Relaxed point defects in Sc2Ni15Cu2 (R-3m)

Each is one defect in a periodic cell, named by the atoms that it adds and removes. Nearby atoms may have rearranged, and its site needn't be the most stable one. Unless it was free, the lattice is the bulk crystal's, which may come from another functional.

One Sc vacancy (Cu8Ni60Sc7, net moment 28.8 μB), relaxed in r2SCAN:
75
Lattice="0 9.3643 3.9563 8.1097 -4.6821 3.9563 8.1097 4.6821 -3.9563" pbc="T T T"
Ni 8.11 2.396 -2
Ni 6.13 5.825 -2
Ni 10.09 5.825 -2
Ni 6.057 3.497 -1.882
Ni 10.162 3.497 -1.882
Ni 8.11 7.052 -1.882
Cu 8.11 4.682 -0.582
Sc 4.068 2.349 -0.124
Sc 12.151 2.349 -0.124
Sc 8.11 9.349 -0.124
Ni 5.691 0.034 -0.016
Ni 10.528 0.034 -0.016
Ni 6.889 2.223 -0.002
Ni 9.33 2.223 -0.002
Ni 2.875 4.912 -0.016
Ni 5.37 4.855 -0.002
Ni 10.85 4.855 -0.002
Ni 13.345 4.912 -0.016
Ni 6.59 6.969 -0.002
Ni 9.629 6.969 -0.002
Ni 5.294 9.101 -0.016
Ni 10.926 9.101 -0.016
Cu 8.11 0.002 1.179
Cu 4.057 7.022 1.179
Cu 12.163 7.022 1.179
Ni 4.053 -0.011 1.816
Ni 12.166 -0.011 1.816
Ni 2.017 3.516 1.816
Ni 14.202 3.516 1.816
Ni 6.074 10.542 1.816
Ni 10.146 10.542 1.816
Ni 6.128 3.538 1.866
Ni 10.092 3.538 1.866
Ni 8.11 6.971 1.866
Ni 6.08 1.187 1.968
Ni 10.139 1.187 1.968
Ni 4.068 4.672 1.968
Ni 12.152 4.672 1.968
Ni 6.097 8.188 1.968
Ni 10.122 8.188 1.968
Ni 6.061 -1.167 2.116
Ni 10.158 -1.167 2.116
Ni 2.02 5.833 2.116
Ni 14.199 5.833 2.116
Ni 4.068 9.381 2.116
Ni 12.151 9.381 2.116
Ni 8.11 2.341 2.161
Ni 6.082 5.853 2.161
Ni 10.137 5.853 2.161
Cu 4.037 2.33 2.763
Cu 12.183 2.33 2.763
Cu 8.11 9.385 2.763
Ni 6.859 -2.529 3.946
Ni 9.361 -2.529 3.946
Ni 1.239 7.204 3.946
Ni 14.98 7.204 3.946
Ni 2.49 9.371 3.946
Ni 13.729 9.371 3.946
Ni 6.496 2.336 3.97
Ni 9.723 2.336 3.97
Ni 5.271 4.458 3.97
Ni 10.948 4.458 3.97
Sc 8.11 4.682 3.959
Ni 6.885 7.253 3.97
Ni 9.335 7.253 3.97
Sc 8.11 0.01 4.064
Sc 4.064 7.018 4.064
Sc 12.156 7.018 4.064
Ni 8.11 2.318 5.802
Ni 6.062 5.864 5.802
Ni 10.157 5.864 5.802
Ni 6.102 3.523 5.951
Ni 10.118 3.523 5.951
Ni 8.11 7.001 5.951
Cu 8.11 4.682 7.043

One Ni vacancy (Cu8Ni59Sc8, net moment 26.4 μB), relaxed in r2SCAN:
75
Lattice="0 9.3643 3.9563 8.1097 -4.6821 3.9563 8.1097 4.6821 -3.9563" pbc="T T T"
Cu 8.106 4.688 -2.771
Ni 8.11 2.341 -1.978
Ni 10.126 5.843 -1.952
Ni 6.063 3.501 -1.826
Ni 10.158 3.505 -1.812
Ni 8.089 7.073 -1.837
Sc 12.165 2.299 -0.151
Sc 4.055 2.337 -0.097
Sc 8.11 9.365 -0.109
Ni 2.462 0 0
Ni 5.648 0 0
Ni 10.558 0 0
Ni 13.771 0 0
Ni 1.229 2.112 0.006
Ni 6.881 2.112 0.006
Ni 9.34 2.127 -0.001
Ni 5.287 4.902 0.001
Ni 6.499 7.034 -0.01
Ni 9.72 7.012 0.01
Ni 10.933 9.145 -0.001
Ni 6.88 11.92 0.001
Sc 8.11 4.681 0.109
Ni 10.999 4.907 0.063
Ni 13.33 4.907 0.063
Cu 8.114 0.005 1.185
Cu 4.055 7.02 1.166
Cu 12.165 6.972 1.207
Ni 4.055 -0.018 1.841
Ni 12.165 -0.012 1.839
Ni 2.008 3.521 1.829
Ni 6.101 3.521 1.829
Ni 10.176 3.54 1.82
Ni 14.154 3.54 1.82
Ni 8.13 6.973 1.837
Ni 6.061 10.542 1.812
Ni 10.157 10.546 1.826
Ni 8.11 -2.341 1.978
Ni 6.094 1.16 2.004
Ni 10.15 1.182 1.974
Ni 14.179 1.182 1.974
Ni 4.055 4.682 1.978
Ni 6.094 8.204 1.952
Ni 10.15 8.183 1.983
Ni 14.179 8.183 1.983
Ni 6.061 -1.177 2.144
Ni 10.157 -1.182 2.13
Ni 8.13 2.391 2.119
Ni 2.008 5.844 2.128
Ni 6.101 5.844 2.128
Ni 10.176 5.824 2.136
Ni 14.154 5.824 2.136
Ni 4.055 9.382 2.115
Ni 12.165 9.376 2.117
Cu 12.165 2.393 2.75
Cu 4.055 2.344 2.791
Cu 8.114 9.359 2.771
Sc 8.11 4.683 3.848
Ni 9.72 2.352 3.946
Ni 10.999 4.457 3.893
Ni 13.33 4.457 3.893
Ni 6.88 -2.555 3.955
Ni 10.933 0.219 3.957
Ni 6.499 2.33 3.967
Ni 5.287 4.463 3.956
Ni 9.34 7.238 3.958
Ni 1.229 7.252 3.951
Ni 6.881 7.252 3.951
Sc 8.11 -0.001 4.065
Sc 4.055 7.028 4.054
Sc 12.165 7.065 4.107
Ni 8.089 2.291 5.793
Ni 6.063 5.864 5.782
Ni 10.158 5.86 5.769
Ni 10.126 3.522 5.908
Cu 8.106 4.677 6.728

One Cu vacancy (Cu7Ni60Sc8, net moment 26.9 μB), relaxed in r2SCAN:
75
Lattice="0 9.3643 3.9563 8.1097 -4.6821 3.9563 8.1097 4.6821 -3.9563" pbc="T T T"
Ni 8.11 2.384 -2.001
Ni 6.12 5.831 -2.001
Ni 10.1 5.831 -2.001
Ni 6.056 3.496 -1.857
Ni 10.164 3.496 -1.857
Ni 8.11 7.054 -1.857
Sc 4.066 2.347 -0.121
Sc 12.154 2.347 -0.121
Sc 8.11 9.352 -0.121
Ni 2.494 -0.001 0.001
Ni 13.726 -0.001 0.001
Ni 6.885 2.137 -0.013
Ni 9.334 2.137 -0.013
Ni 1.246 2.16 0.001
Sc 8.11 4.682 0.024
Ni 5.293 4.894 -0.013
Ni 10.926 4.894 -0.013
Ni 6.518 7.015 -0.013
Ni 9.702 7.015 -0.013
Ni 6.862 11.887 0.001
Cu 8.11 -0.011 1.179
Cu 4.046 7.029 1.179
Cu 12.174 7.029 1.179
Ni 4.056 -0.014 1.832
Ni 12.164 -0.014 1.832
Ni 2.016 3.519 1.832
Ni 6.103 3.524 1.829
Ni 10.116 3.524 1.829
Ni 14.204 3.519 1.832
Ni 8.11 6.999 1.829
Ni 6.07 10.541 1.832
Ni 10.149 10.541 1.832
Ni 6.086 1.174 1.973
Ni 10.133 1.174 1.973
Ni 4.06 4.684 1.973
Ni 12.159 4.684 1.973
Ni 6.083 8.188 1.973
Ni 10.136 8.188 1.973
Ni 6.063 -1.179 2.11
Ni 10.156 -1.179 2.11
Ni 8.11 2.369 2.117
Ni 2.011 5.841 2.11
Ni 6.107 5.839 2.117
Ni 10.113 5.839 2.117
Ni 14.209 5.841 2.11
Ni 4.057 9.385 2.11
Ni 12.163 9.385 2.11
Cu 4.045 2.335 2.766
Cu 12.175 2.335 2.766
Cu 8.11 9.376 2.766
Sc 8.11 4.682 3.944
Ni 6.863 -2.522 3.958
Ni 5.283 0.213 3.951
Ni 10.936 0.213 3.951
Ni 6.516 2.347 3.958
Ni 9.703 2.347 3.958
Ni 2.826 4.469 3.951
Ni 5.291 4.47 3.958
Ni 10.929 4.47 3.958
Ni 13.393 4.469 3.951
Ni 1.247 7.205 3.958
Ni 6.884 7.23 3.958
Ni 9.335 7.23 3.958
Ni 5.652 9.364 3.951
Ni 10.567 9.364 3.951
Sc 8.11 0.013 4.065
Sc 4.066 7.017 4.065
Sc 12.153 7.017 4.065
Ni 8.11 2.328 5.811
Ni 6.071 5.859 5.811
Ni 10.149 5.859 5.811
Ni 6.107 3.526 5.95
Ni 10.113 3.526 5.95
Ni 8.11 6.995 5.95
Cu 8.11 4.682 7.063
